Relaxed point defects in Sm3Bi5O12 (P1)

Each is one defect in a periodic cell, named by the atoms that it adds and removes. Nearby atoms may have rearranged, and its site needn't be the most stable one. Unless it was free, the lattice is the bulk crystal's, which may come from another functional.

O in place of one Sm atom (Bi20O49Sm11, charge +3), loosely relaxed in r2SCAN:
80
Lattice="6.401 8.9718 0.0405 -6.4181 4.5521 7.8888 6.4689 -4.5002 7.8926" pbc="T T T"
O 1.052 1.166 1.755
Bi 0.354 3.247 1.756
O 5.377 7.901 1.798
Sm 6.642 5.89 2.024
O 2.452 3.639 2.124
Bi 3.248 7.905 2.343
O 5.546 4.514 3.64
Sm -0.01 0.153 3.687
O -0.133 2.644 3.712
O 2.39 6.244 3.667
O 7.467 7.127 3.82
O 4.022 1.539 4.044
Sm 6.409 2.238 3.971
Bi 3.333 4.374 4.281
O 4.393 8.359 4.379
O -0.8 5.249 5.395
O 0.372 8.153 5.577
O 0.998 0.632 5.721
O 8.852 5.224 5.662
Bi 6.579 5.519 5.696
O 3.751 -0.977 5.806
Bi -0.274 3.198 5.842
Bi 3.199 7.635 6.009
Bi 3.073 1.061 6.078
Bi 9.51 3.141 6.051
O 6.622 3.348 6.123
O 4.111 5.624 6.148
O 1.732 3.853 6.21
O -2.741 3.892 6.708
O -2.496 6.914 7.248
O 4.327 8.609 7.532
O 7.45 -0.372 7.712
Bi -0.155 6.908 7.703
Bi 3.185 -2.07 7.804
Sm 0.125 -0.017 7.826
O 6.926 6.477 7.809
Sm 3.079 4.514 7.977
Sm -3.108 9.071 7.958
Bi 6.515 2.279 8.128
O 1.195 11.648 8.123
O 2.585 0.008 8.185
Bi -3.099 2.274 8.174
O 4.399 2.616 8.152
O 5.41 -2.185 8.277
O 9.369 2.304 8.252
O -0.727 8.95 8.283
O -0.304 2.138 8.372
O 2.112 6.729 8.362
O 4.395 5.47 9.738
O -0.651 6.176 9.728
Bi 3.394 7.782 9.735
Bi -2.894 5.796 9.831
Sm 3.467 1.322 9.893
O 2.181 3.323 9.87
O -2.648 3.532 9.931
O 6.821 3.661 9.863
Bi 6.487 5.871 9.868
O 5.828 0.665 9.964
O 6.407 8.136 10.009
O 2.447 9.811 10.008
Bi -0.071 3.319 10.105
O 8.708 5.693 10.142
O 9.416 6.891 10.14
O 2.275 6.942 11.485
O -0.662 1.757 11.577
Sm 3.107 4.704 11.675
O 2.514 0.361 11.778
Sm 6.534 2.229 11.766
O 6.22 6.279 11.924
Sm 3.233 11.143 11.896
O 4.126 2.575 11.961
Bi 6.756 8.758 12.059
O 0.944 4.639 12.516
Bi 3.488 1.15 13.517
O 4.043 5.288 13.733
Bi 0.041 3.187 13.879
Bi 6.183 5.599 13.973
O 1.378 1.432 14.103
O 5.083 8.436 14.104
Sm 0.1 0.079 15.747

O in place of one Sm atom (Bi20O49Sm11, charge -1), relaxed in r2SCAN:
80
Lattice="6.401 8.9718 0.0405 -6.4181 4.5521 7.8888 6.4689 -4.5002 7.8926" pbc="T T T"
Sm 0.032 0.052 0.049
Sm 3.25 4.565 0.067
Bi 0.272 3.252 1.845
O 5.393 7.886 1.848
O 1.087 1.029 1.894
O 2.699 3.651 2.144
Bi 3.272 7.997 2.444
Sm -0.004 0.17 3.746
O 5.641 4.507 3.661
O 2.357 6.257 3.691
O -0.293 2.572 3.869
O 7.426 7.08 3.891
O 4.03 1.715 4.087
Bi 3.35 4.336 4.189
O 4.416 8.225 4.355
O -0.519 5.339 5.522
O 3.72 -0.951 5.729
Bi 6.552 5.482 5.658
O 0.344 8.153 5.71
O 1.008 0.609 5.773
O 8.982 5.289 5.795
Bi -0.234 3.25 5.908
Bi 9.513 3.099 6.043
Bi 3.187 7.613 6.014
Bi 3.072 1.135 6.12
O 6.714 3.307 6.065
O 1.919 3.642 6.127
O 4.214 5.685 6.175
O -2.686 3.844 6.737
O 4.409 8.648 7.408
O 7.496 -0.2 7.501
O -2.549 6.898 7.524
Bi 3.155 -2.099 7.623
Bi -0.22 6.933 7.656
O 6.941 6.502 7.826
Sm 0.174 0 7.883
Sm 3.106 4.538 7.905
O 4.394 2.664 7.993
O 9.199 2.348 8.069
O 1.23 11.638 8.124
O 5.312 -2.312 8.17
O 2.608 -0.005 8.2
Bi -3.054 2.288 8.163
Bi 6.557 2.261 8.15
O 2.143 6.752 8.218
O -0.736 9.036 8.272
O -0.261 2.126 8.448
O 4.409 5.509 9.667
O -0.613 6.013 9.745
Bi 3.383 7.787 9.675
O 2.151 3.486 9.771
O 6.901 3.747 9.817
Bi -2.936 5.881 9.811
Bi 6.503 5.882 9.834
Sm 3.481 1.489 9.883
O -2.637 3.51 9.935
O 8.697 6.205 9.899
Sm 0.231 10.457 9.905
O 5.741 0.912 9.984
O 6.177 8.092 10.019
O 2.397 9.761 10.099
Bi -0.095 3.369 10.163
O 9.442 5.665 10.984
O 2.238 6.904 11.308
O 2.196 0.552 11.457
O -0.786 1.71 11.598
Sm 3.149 4.723 11.604
O 4.258 2.761 11.668
Sm 6.471 2.307 11.763
Sm 0.015 6.747 11.827
O 6.269 6.071 11.881
Sm 3.214 11.133 11.866
Bi 6.697 8.813 12.024
O 0.936 4.585 12.376
Bi 3.407 1.18 13.584
O 4.067 5.264 13.714
Bi 0.023 3.222 13.913
Bi 6.189 5.648 14.001
O 1.202 1.386 14.182
O 5.101 8.222 14.286

O in place of one Sm atom (Bi20O49Sm11, charge -3), loosely relaxed in r2SCAN:
80
Lattice="6.401 8.9718 0.0405 -6.4181 4.5521 7.8888 6.4689 -4.5002 7.8926" pbc="T T T"
O 1.097 0.995 1.811
O 5.315 7.917 1.834
Sm 6.556 5.897 2.013
O 2.837 3.657 2.069
Bi 3.14 8.029 2.303
O -0.942 2.437 3.514
O 5.441 4.48 3.566
Sm -0.01 0.207 3.716
O 2.341 6.195 3.655
O 7.348 7.069 3.907
Sm 6.359 2.227 3.961
O 0.485 2.734 3.961
O 3.966 1.775 4.051
Bi 3.299 4.277 4.115
O 4.374 8.447 4.429
O 3.706 -0.835 5.536
O 0.293 8.134 5.612
O -0.567 5.294 5.658
Bi 6.542 5.544 5.667
O 0.963 0.651 5.763
O 9.001 5.26 5.801
Bi 3.2 7.616 5.987
Bi 3.026 1.119 6.12
Bi 9.445 3.089 6.074
Bi -0.278 3.193 6.057
O 6.676 3.293 6.106
O 4.246 5.715 6.247
O 1.743 3.649 6.498
O -2.82 3.835 6.815
O 7.542 -0.315 7.451
O 7.05 6.761 7.454
O -2.557 6.885 7.51
O 4.315 8.615 7.495
Bi 9.411 6.806 7.72
Bi -0.207 6.932 7.659
Sm 6.445 -4.472 7.9
Sm 0.104 0.013 7.856
Sm -3.12 9.096 7.909
Sm 3.122 4.577 8.009
O 5.359 -2.324 8.073
O 4.4 2.706 8.091
O 1.142 11.606 8.134
O 2.537 0.053 8.189
Bi 6.488 2.193 8.168
O 9.289 2.352 8.228
Bi 3.256 11.211 8.242
O -0.398 2.257 8.333
O 2.099 6.768 8.301
O -0.756 9.019 8.269
Bi 6.703 -1.262 9.531
O 8.969 5.65 9.529
O -0.608 5.999 9.734
O 2.069 3.417 9.816
Bi 6.631 5.798 9.797
Bi -2.969 5.901 9.781
Bi 3.378 7.73 9.754
O 5.644 0.791 9.948
Sm 3.413 1.453 9.899
O -2.73 3.489 9.939
O 6.907 3.485 9.864
O 4.216 5.522 9.882
O 6.205 8.2 9.978
Bi -0.171 3.424 10.142
O 2.302 9.759 10.113
O 2.218 0.409 11.476
O 2.204 6.968 11.477
O -0.809 1.781 11.587
Sm 3.044 4.666 11.628
O 4.229 2.717 11.681
Sm 6.438 2.156 11.777
O 6.738 6.217 11.909
Sm 3.181 11.144 11.866
Bi 6.667 8.776 11.977
O 0.795 4.611 12.345
Bi 3.364 1.132 13.607
O 4.092 5.316 13.64
Bi -0.075 3.163 13.863
Bi 6.237 5.662 13.928
O 1.164 1.357 14.148
O 5.056 8.173 14.228

O in place of one Sm atom (Bi20O49Sm11, charge +2, atomic moments summing to 0.8 μB), loosely relaxed in r2SCAN:
80
Lattice="6.401 8.9718 0.0405 -6.4181 4.5521 7.8888 6.4689 -4.5002 7.8926" pbc="T T T"
Sm 3.249 4.432 0.094
Bi 0.222 3.242 1.82
O 5.294 7.834 1.838
O 0.935 1.045 1.855
O 2.464 3.671 2.173
Bi 3.159 7.926 2.337
O 5.508 4.526 3.584
O 2.391 6.317 3.562
Sm -0.087 0.175 3.751
Sm -0.012 6.689 3.946
O 7.371 7.112 3.895
Sm 6.417 2.265 3.993
O -0.144 2.669 3.994
Bi 3.335 4.307 4.106
O 3.986 1.933 4.152
O 4.286 8.392 4.366
Bi 6.505 5.501 5.637
O 3.575 -0.85 5.665
O -0.409 5.219 5.718
O 0.244 8.072 5.727
O 0.852 0.901 5.8
Bi -0.164 3.156 6.005
O 9.214 5.382 5.951
Bi 3.197 7.625 6.029
O 6.669 3.329 6.12
Bi 3.01 1.334 6.161
Bi 9.519 3.037 6.182
O -2.332 3.275 6.293
O 1.92 3.536 6.301
O 4.34 5.752 6.307
Bi 3.048 -1.986 7.38
O 7.283 6.813 7.427
O 4.312 8.727 7.47
O 7.468 -0.354 7.558
O -2.592 6.713 7.644
Bi -0.237 6.895 7.7
O 5.15 -2.372 7.758
Sm 0.103 0.029 7.885
Sm 12.841 4.487 7.944
O -0.284 2.391 8.006
O 4.36 2.61 8.044
Sm 3.15 4.566 8.012
Bi -3.008 2.195 8.138
O 1.285 11.682 8.063
O 2.594 0.013 8.191
Bi 6.486 2.199 8.23
O 9.292 2.248 8.304
O 2.1 6.694 8.339
O -0.806 8.969 8.352
O 9.396 6.341 9.73
O 2.188 3.428 9.83
O 4.351 5.449 9.848
Bi -2.974 5.832 9.834
O -0.659 5.877 9.849
Bi 3.345 7.753 9.778
Sm 3.438 1.409 9.924
O -2.669 3.565 9.898
O 6.795 3.559 9.931
Bi 6.466 5.814 9.9
Sm 0.188 10.465 9.864
O 5.689 0.858 10.024
O 6.085 8.229 9.99
O 2.364 9.75 10.13
Bi -0.03 3.555 10.206
O 4.106 -2.492 10.315
O 2.221 0.395 11.54
O -0.8 1.838 11.592
O 2.303 6.937 11.55
Sm 3.106 4.671 11.684
Sm 3.203 11.168 11.781
O 4.123 2.548 11.957
O 6.41 6.157 11.953
Bi 6.593 8.833 12.001
O 0.802 4.564 12.141
Bi 3.373 0.987 13.5
O 3.984 5.319 13.768
Bi -0.047 3.138 13.899
Bi 6.181 5.651 14.023
O 1.17 1.343 14.136
O 5.156 7.982 14.259

O in place of one Sm atom (Bi20O49Sm11, charge -2, atomic moments summing to 0.9 μB), loosely relaxed in r2SCAN:
80
Lattice="6.401 8.9718 0.0405 -6.4181 4.5521 7.8888 6.4689 -4.5002 7.8926" pbc="T T T"
Sm 0.037 0.051 0.047
Sm 3.305 4.547 0.094
Bi 0.246 3.212 1.843
O 5.341 7.835 1.84
O 1.12 0.978 1.913
O 2.84 3.6 2.143
Bi 3.243 7.994 2.401
O 2.437 6.234 3.541
O 5.59 4.458 3.579
Sm -0.023 0.148 3.745
O -0.406 2.513 3.827
O 7.412 7.054 3.914
Sm 6.43 2.209 3.98
O 4.041 1.708 4.077
Bi 3.422 4.319 4.135
O 4.401 8.219 4.36
O -0.54 5.28 5.504
O 0.325 8.145 5.619
O 3.62 -0.922 5.702
O 0.986 0.709 5.728
Bi 6.619 5.542 5.676
O 9.019 5.287 5.811
Bi -0.269 3.188 5.898
Bi 3.209 7.578 6.026
Bi 6.442 -1.342 6.076
Bi 3.043 1.195 6.122
Bi 9.508 3.086 6.105
O 6.76 3.307 6.108
O 1.879 3.587 6.176
O 4.25 5.686 6.268
O -2.726 3.81 6.739
O 4.394 8.64 7.413
O 7.596 -0.272 7.512
O 7.178 6.783 7.483
O -2.544 6.881 7.511
Bi 3.065 -2.047 7.559
Bi -0.215 6.921 7.663
Sm 0.155 0.047 7.875
Sm 3.059 4.526 7.94
O 4.384 2.689 8.043
O 5.408 -2.296 8.228
O 2.575 0.074 8.168
Bi 6.518 2.196 8.164
Bi -3.057 2.271 8.176
O 9.262 2.341 8.178
O 2.111 6.768 8.222
O 1.232 11.644 8.167
O -0.698 8.993 8.276
O -0.312 2.224 8.42
O 4.25 5.487 9.747
O -0.584 6.051 9.741
Bi 3.366 7.752 9.705
O 2.105 3.451 9.81
O 6.893 3.57 9.82
Bi 6.417 5.83 9.789
Bi -2.924 5.889 9.802
Sm 3.442 1.468 9.898
O -2.653 3.49 9.945
Sm 0.221 10.427 9.897
O 5.673 0.818 9.96
O 8.877 6.337 9.972
O 6.099 8.214 9.983
O 2.385 9.751 10.14
Bi -0.124 3.41 10.175
O 9.666 5.907 10.982
O 2.233 6.925 11.377
O 2.197 0.482 11.47
O -0.776 1.775 11.625
Sm 3.113 4.698 11.641
Sm 6.459 2.233 11.736
O 4.261 2.743 11.685
O 6.28 6.156 11.871
Sm 3.226 11.139 11.85
Bi 6.654 8.8 11.975
O 0.912 4.595 12.417
Bi 3.402 1.154 13.58
O 4.081 5.288 13.725
Bi 6.216 5.645 13.939
O 1.201 1.388 14.186
O 5.093 8.222 14.312

O in place of one Bi atom (Bi19O49Sm12, charge +1), loosely relaxed in r2SCAN:
80
Lattice="6.401 8.9718 0.0405 -6.4181 4.5521 7.8888 6.4689 -4.5002 7.8926" pbc="T T T"
Bi 0.09 3.03 1.753
O 1.009 0.975 1.916
O 5.238 7.753 1.863
O 2.908 3.636 2.044
Sm 6.556 5.81 2.019
Bi 3.009 7.884 2.254
O -0.989 2.373 3.468
O 5.554 4.424 3.666
O 2.402 6.31 3.694
Sm 6.215 9.025 3.715
Sm 0.016 6.666 3.973
O 7.215 6.966 4.014
Sm 3.189 11.175 4.049
O 3.941 1.762 4.124
Sm 6.378 2.093 4.094
Bi 3.415 4.303 4.109
O 4.048 8.987 4.56
O 8.98 5.167 5.55
O 3.424 -0.916 5.603
O -0.803 5.241 5.61
Bi -2.965 5.43 5.629
O 0.421 8.171 5.55
O 0.904 0.803 5.654
Bi 6.659 5.484 5.715
Bi -0.109 3.009 6.001
Bi 3.035 1.081 6.089
Bi 3.152 7.6 6.105
Bi -0.142 10.175 6.075
O -2.814 3.37 6.168
O 4.277 5.734 6.227
O 6.846 3.136 6.356
O 1.853 3.767 6.374
O 7.189 0.247 7.281
O -2.624 6.723 7.329
O 7.1 6.693 7.554
Bi 9.493 6.838 7.693
O 4.3 8.502 7.668
Bi -0.188 6.91 7.751
Sm 6.513 8.933 7.919
O -0.404 2.194 7.999
Sm 3.226 4.534 8.026
O 4.549 2.646 8.118
O -0.787 8.977 8.215
O 1.138 11.647 8.18
O 5.272 -2.467 8.283
O 2.558 -0.046 8.252
Bi 6.617 2.178 8.266
Bi 3.227 11.127 8.254
O 9.012 2.135 8.426
O 2.071 6.73 8.35
O 2.163 3.204 9.753
O -2.728 3.521 9.827
Bi -2.975 5.947 9.849
O 8.941 6.172 9.828
O -0.716 6.296 9.773
Bi 3.422 7.669 9.807
O 5.765 0.913 9.895
Sm 3.46 1.349 9.86
O 6.995 3.463 9.896
Bi 6.709 6.003 9.924
Bi -0.112 3.463 10.04
O 4.101 5.48 9.993
O 6.168 8.156 10.047
O 2.366 9.812 10.005
O -0.835 1.821 11.32
O 2.769 0.005 11.648
O 0.654 4.573 11.724
Sm 2.911 4.562 11.728
O 2.303 7.004 11.793
Sm 3.232 11.183 11.809
O 4.005 2.449 12.037
Bi 0.272 0.05 12.096
O 7.284 6.394 12.081
O 4.25 5.362 13.557
Bi 3.057 7.617 13.817
O 5.255 8.314 13.818
O 1.468 0.954 14.049
O 1.715 5.122 14.158
Sm 0.063 0.105 15.705
Sm 3.337 4.511 15.676

O in place of one Bi atom (Bi19O49Sm12, charge +3), relaxed in r2SCAN:
80
Lattice="6.401 8.9718 0.0405 -6.4181 4.5521 7.8888 6.4689 -4.5002 7.8926" pbc="T T T"
O 0.891 0.986 1.786
O 5.261 7.707 1.881
Sm 6.578 5.786 2.034
O 2.75 3.636 2.067
Bi 3.035 7.879 2.221
O -1.01 2.382 3.35
O 5.529 4.432 3.684
O 2.43 6.325 3.673
Sm 6.244 9.029 3.693
Sm 0.039 6.648 3.967
O 7.251 6.942 4.05
Sm 3.191 11.18 3.982
O 3.905 1.732 4.144
Sm 6.362 2.111 4.117
Bi 3.362 4.292 4.063
O 4.078 9.011 4.525
O -0.8 5.235 5.622
Bi -2.976 5.395 5.624
O 0.44 8.102 5.612
O 0.922 0.796 5.652
Bi 6.592 5.489 5.71
O 3.449 -0.953 5.816
Bi -0.09 3.037 5.951
Bi 3.019 1.151 6.141
O -2.8 3.307 6.092
O 9.177 5.36 6.097
Bi 3.179 7.65 6.081
Bi -0.095 10.141 6.053
O 4.437 5.838 6.327
O 6.852 3.157 6.361
O 1.918 3.721 6.352
O 7.209 0.264 7.248
O -2.635 6.687 7.322
O 7.221 6.821 7.441
Bi 9.396 6.89 7.633
O 4.214 8.713 7.628
Bi -0.19 6.882 7.748
Sm -3.12 8.963 7.816
Sm 0.041 0.042 7.883
O -0.377 2.28 7.96
Sm 3.222 4.555 8.04
O 5.01 -2.551 8.087
O 4.539 2.653 8.113
Bi 6.602 2.181 8.248
O -0.777 8.965 8.21
O 1.149 11.58 8.153
O 2.555 -0.047 8.275
O 2.09 6.704 8.34
Bi 3.264 11.163 8.339
O 9.077 2.155 8.356
Bi 6.43 -1.501 9.473
O 8.948 6.181 9.608
O 2.183 3.257 9.778
O -0.767 6.261 9.798
Bi 3.399 7.667 9.839
O 5.785 0.883 9.877
Sm 3.475 1.382 9.872
O 7.004 3.444 9.889
Bi -2.996 5.913 9.866
Bi 6.624 5.959 9.878
O -2.753 3.57 10.022
O 4.174 5.481 10.047
O 6.072 8.105 10.006
Bi -0.09 3.487 10.09
O 2.43 9.854 10.101
O -0.827 1.798 11.349
O 2.754 0.003 11.62
O 0.664 4.591 11.769
Sm 2.921 4.572 11.771
O 2.285 7.067 11.784
Sm 3.271 11.171 11.886
O 4.011 2.439 12.043
O 7.305 6.232 11.951
Bi 0.264 0.024 12.062
O 4.253 5.407 13.602
O 5.285 8.193 13.776
Bi 3.105 7.548 13.888
O 1.445 0.883 14.018
O 1.776 5.135 14.166
Sm 6.434 8.982 15.704

O in place of one Bi atom (Bi19O49Sm12, charge -1), loosely relaxed in r2SCAN:
80
Lattice="6.401 8.9718 0.0405 -6.4181 4.5521 7.8888 6.4689 -4.5002 7.8926" pbc="T T T"
O 1.061 1.152 1.908
O 2.171 5.208 1.946
O 5.462 7.879 1.895
Bi 3.034 7.948 2.235
O 2.05 3.843 2.368
O -0.928 2.458 3.423
Sm -0.121 0.13 3.697
O 6.1 4.385 3.665
Sm 0.142 6.556 3.914
Sm 6.431 2.211 4.044
O 7.325 7.067 3.994
Sm 3.214 11.218 4.039
O 2.353 6.911 4.086
O 4.173 1.496 4.22
O 4.131 9.08 4.473
Bi 6.534 5.422 5.589
O 0.19 8.106 5.639
O 0.946 0.787 5.711
Bi -2.921 5.527 5.667
O 3.562 -0.913 5.77
O -0.533 5.289 5.828
O 9.069 5.331 5.803
Bi 3.099 7.731 5.976
Bi -0.034 3.1 6.055
O -2.81 3.24 6.094
Bi 3.074 1.198 6.151
O 6.851 3.188 6.177
Bi -0.247 10.15 6.163
O 4.394 6.022 6.338
O 1.95 3.572 6.511
O 7.431 -0.571 7.638
O -2.532 6.793 7.56
O 4.244 9.074 7.597
O 7.104 6.733 7.712
Bi 9.36 6.841 7.662
Bi -0.245 6.924 7.663
Sm 0.093 0.005 7.883
O 9.235 2.432 7.946
Sm 3.329 4.614 7.903
Sm -3.177 9.071 7.918
O 1.205 11.485 7.971
Sm 0.05 13.455 7.95
Bi 6.659 2.104 8.14
O 4.532 2.651 8.145
O 5.358 -2.391 8.182
Bi -3.001 2.169 8.155
O -0.338 2.391 8.18
O 2.496 0.036 8.251
O 2.16 6.692 8.255
O -0.862 9.059 8.323
Bi 6.559 -1.388 9.575
O 2.185 3.356 9.818
O 7.066 3.403 9.847
O -0.599 5.921 9.772
Bi 3.376 7.663 9.751
Sm 3.485 1.403 9.85
O 4.343 5.496 9.903
O 9.061 5.708 9.9
Bi 6.702 5.889 9.9
Sm 0.244 10.405 9.924
O 5.691 0.544 9.983
O -2.718 3.748 10.015
Bi -2.841 5.89 10.024
O 6.186 8.158 10.035
Bi -0.021 3.5 10.117
O 2.49 9.874 10.072
O 2.24 6.787 11.395
O 2.506 -0.015 11.474
O -0.764 1.868 11.551
Sm 3.141 4.571 11.643
O 4.25 2.491 11.795
Sm 3.199 11.248 11.86
Bi 0.331 -0.141 12.013
O 7.287 6.395 12.135
O 0.935 4.414 12.404
O 4.041 5.279 13.685
Bi -0.062 3.06 13.835
Bi 3.125 7.694 13.815
O 1.173 1.269 14.042
O 5.231 8.163 14.16

O in place of one Bi atom (Bi19O49Sm12, charge -3), loosely relaxed in r2SCAN:
80
Lattice="6.401 8.9718 0.0405 -6.4181 4.5521 7.8888 6.4689 -4.5002 7.8926" pbc="T T T"
O 0.998 1.027 1.892
O 5.274 7.822 1.946
Bi 3.444 1.479 1.964
Sm 6.58 5.883 2.006
O 2.909 3.665 2.125
Bi 2.997 7.875 2.243
O -0.98 2.432 3.469
O 5.553 4.539 3.657
O 2.454 6.331 3.704
Sm 6.24 9.073 3.704
O 7.38 7.102 3.825
Sm 3.179 11.217 4.03
Sm 6.386 2.162 4.098
Bi 3.431 4.321 4.166
O 4.019 1.894 4.251
O 4.066 9.036 4.605
O 8.947 5.167 5.494
O 3.497 -0.912 5.575
O -0.516 5.234 5.641
O 0.437 8.189 5.562
O 0.926 0.708 5.669
Bi -3.087 5.442 5.703
Bi 6.633 5.518 5.681
Bi 9.421 3.047 5.963
Bi -0.123 3.063 5.962
Bi 3.043 1.084 6.129
O -2.82 3.275 6.11
Bi 3.122 7.598 6.069
Bi -0.134 10.184 6.1
O 6.727 3.378 6.178
O 4.237 5.707 6.248
O 1.915 3.593 6.387
O 7.481 -0.246 7.492
O 4.307 8.467 7.63
O 7.059 6.595 7.659
O -2.616 6.685 7.675
Bi 9.481 6.824 7.686
Bi -0.212 6.911 7.75
Sm 12.789 4.524 7.909
Sm 6.505 8.918 7.912
O -0.429 2.168 7.992
Sm 3.2 4.502 8.026
O 4.44 2.621 8.126
O 2.531 -0.089 8.247
Bi 6.543 2.075 8.178
O -0.701 9 8.2
Bi 3.236 11.109 8.189
O 1.14 11.666 8.152
O 5.206 -2.415 8.336
O 2.072 6.725 8.332
O 9.399 2.149 8.415
Bi 6.549 -1.373 9.612
O -2.729 3.509 9.733
O 2.095 3.238 9.751
O 7.054 3.397 9.842
O 8.941 6.163 9.803
O -0.714 6.401 9.814
Bi 3.44 7.664 9.792
Sm 3.432 1.377 9.901
Bi 6.713 5.952 9.908
O 5.644 0.793 9.996
Bi -0.121 3.508 10.01
O 4.1 5.47 9.968
O 6.132 8.094 10
O 2.367 9.778 9.986
O -0.761 1.852 11.259
O 2.509 0.002 11.546
O 0.637 4.623 11.721
Sm 2.913 4.575 11.74
Sm 6.386 2.176 11.824
O 4.148 2.612 11.769
O 2.329 6.989 11.762
Sm 3.231 11.209 11.762
Bi 0.245 -0.002 12.117
O 7.299 6.413 12.097
O 4.274 5.345 13.544
O 5.105 8.273 13.99
O 1.238 0.801 14.052
O 1.689 5.03 14.202
Sm 3.336 4.527 15.693

O in place of one Bi atom (Bi19O49Sm12, charge -5), loosely relaxed in r2SCAN:
80
Lattice="6.401 8.9718 0.0405 -6.4181 4.5521 7.8888 6.4689 -4.5002 7.8926" pbc="T T T"
Bi 0.19 3.18 1.73
O 0.99 0.97 1.901
Bi 3.339 1.422 1.916
O 2.484 3.502 1.921
O 5.308 7.857 1.865
O -0.868 2.478 3.606
O 6.143 4.422 3.563
Sm 6.237 9.103 3.721
O 2.337 6.772 3.784
O 7.384 7.179 3.821
Sm 3.183 -2.213 3.889
O 3.85 1.441 4.032
Sm -3.18 2.318 3.995
Sm 6.082 2.264 4.14
O 4.049 9.117 4.454
Bi 6.221 5.154 5.602
O -0.536 5.266 5.619
O 9.278 5.268 5.604
O 0.251 8.212 5.572
O 3.726 -0.851 5.735
O 0.909 0.742 5.7
O 4.796 3.575 5.883
Bi 3.008 7.831 5.904
Bi -0.192 3.082 5.986
Bi 3.031 1.3 6.075
O 7.284 3.114 6.14
O -2.775 3.327 6.11
O 4.291 6.207 6.2
O 1.84 3.49 6.476
O 7.432 -0.27 7.353
O -2.509 6.808 7.465
O 4.239 8.842 7.517
Sm 3.413 4.543 7.611
Bi 9.387 6.857 7.63
O 6.984 6.646 7.799
Bi -0.223 6.972 7.755
Sm 12.84 4.481 7.908
Sm 6.479 8.93 7.891
O 5.283 -2.412 8.029
O 1.163 11.59 7.99
O 2.477 0.013 8.211
Bi 6.517 2.108 8.156
O -0.449 2.247 8.187
O 2.102 6.697 8.224
Bi 3.333 11.099 8.195
O 9.246 2.165 8.278
O 4.404 2.611 8.279
O -0.804 9.049 8.277
O 7.002 3.532 9.739
Bi 3.374 7.653 9.684
O -2.665 3.537 9.803
O 4.22 5.477 9.773
O 8.999 6.13 9.849
O -0.706 6.299 9.809
Sm 3.413 1.404 9.885
O 2.047 3.247 9.855
Bi 6.7 5.968 9.892
Sm 0.241 10.475 9.888
O 5.717 0.82 10.034
Bi -0.159 3.525 10.034
Bi 9.454 3.478 10.017
O 2.472 9.861 9.998
O 6.081 8.196 10.056
O 2.541 -0.004 11.512
O -0.75 1.988 11.476
Sm 2.976 4.63 11.527
O 2.304 6.958 11.562
Sm 6.494 2.216 11.787
O 4.143 2.613 11.785
Bi 0.309 -0.099 12.06
O 0.699 4.57 12.21
O 7.339 6.539 12.234
Bi 3.53 1.074 13.518
O 4.021 5.225 13.55
Bi 3.016 7.67 13.672
Bi -0.119 3.14 13.797
O 5.415 8.149 13.948
Bi 6.145 5.727 14.036
O 1.192 1.307 14.078
Sm 3.243 4.507 15.772

O in place of one Bi atom (Bi19O49Sm12, charge +2, atomic moments summing to 0.9 μB), loosely relaxed in r2SCAN:
80
Lattice="6.401 8.9718 0.0405 -6.4181 4.5521 7.8888 6.4689 -4.5002 7.8926" pbc="T T T"
Bi 0.116 3.045 1.814
O 5.241 7.734 1.867
O 1.011 0.977 1.952
O 2.939 3.636 2.02
Sm 6.56 5.801 2.027
Bi 3.015 7.881 2.216
O -0.896 2.428 3.609
O 5.587 4.397 3.686
O 2.406 6.32 3.656
Sm 6.23 9.017 3.742
Sm 0.023 6.676 3.943
O 7.225 6.956 4.019
Sm 3.207 11.18 4.047
O 3.937 1.782 4.109
Sm 6.361 2.122 4.091
Bi 3.413 4.313 4.095
O 4.035 8.995 4.511
O -0.804 5.212 5.543
O 0.423 8.175 5.533
O 3.411 -0.905 5.602
O 8.977 5.155 5.576
Bi -2.975 5.43 5.61
O 0.88 0.808 5.694
Bi 6.652 5.485 5.734
Bi -0.138 3.046 6.001
Bi 3.02 1.086 6.084
Bi 3.153 7.621 6.083
Bi -0.142 10.17 6.084
O -2.805 3.374 6.167
O 4.278 5.75 6.221
O 6.833 3.128 6.327
O 1.834 3.823 6.266
O 7.162 0.236 7.241
O -2.62 6.721 7.297
O 7.095 6.695 7.597
O 4.292 8.572 7.634
Bi 3.102 -2.123 7.678
Bi -0.186 6.909 7.736
Sm 6.514 8.923 7.936
Sm 3.194 4.541 7.988
O 4.527 2.657 8.097
O 2.552 -0.037 8.247
Bi 6.596 2.176 8.237
O -0.326 2.264 8.153
O -0.797 8.965 8.217
O 1.174 11.684 8.235
O 2.074 6.749 8.313
Bi 3.24 11.133 8.276
O 5.257 -2.463 8.396
O 8.99 2.131 8.372
O 2.129 3.227 9.748
Sm 3.451 1.362 9.844
Bi -2.963 5.952 9.844
O -0.696 6.233 9.751
O 8.942 6.192 9.838
Bi 3.411 7.662 9.798
O 5.754 0.911 9.868
O -2.567 3.517 9.867
O 6.982 3.465 9.855
Bi 6.715 6.003 9.936
O 4.085 5.465 9.96
O 6.157 8.142 10.049
O 2.386 9.826 10.004
Bi -0.141 3.366 10.094
O -0.832 1.769 11.353
O 2.749 0.01 11.636
O 0.599 4.518 11.744
Sm 2.92 4.57 11.702
O 2.28 6.981 11.752
Sm 3.22 11.162 11.845
O 3.999 2.454 12.012
Bi 0.288 -0.011 12.131
O 7.299 6.431 12.11
O 4.255 5.345 13.537
Bi 3.052 7.601 13.808
O 5.248 8.287 13.865
O 1.458 0.93 14.043
O 1.666 5.093 14.102
Sm 3.325 4.499 15.643
Sm 0.052 0.111 15.737
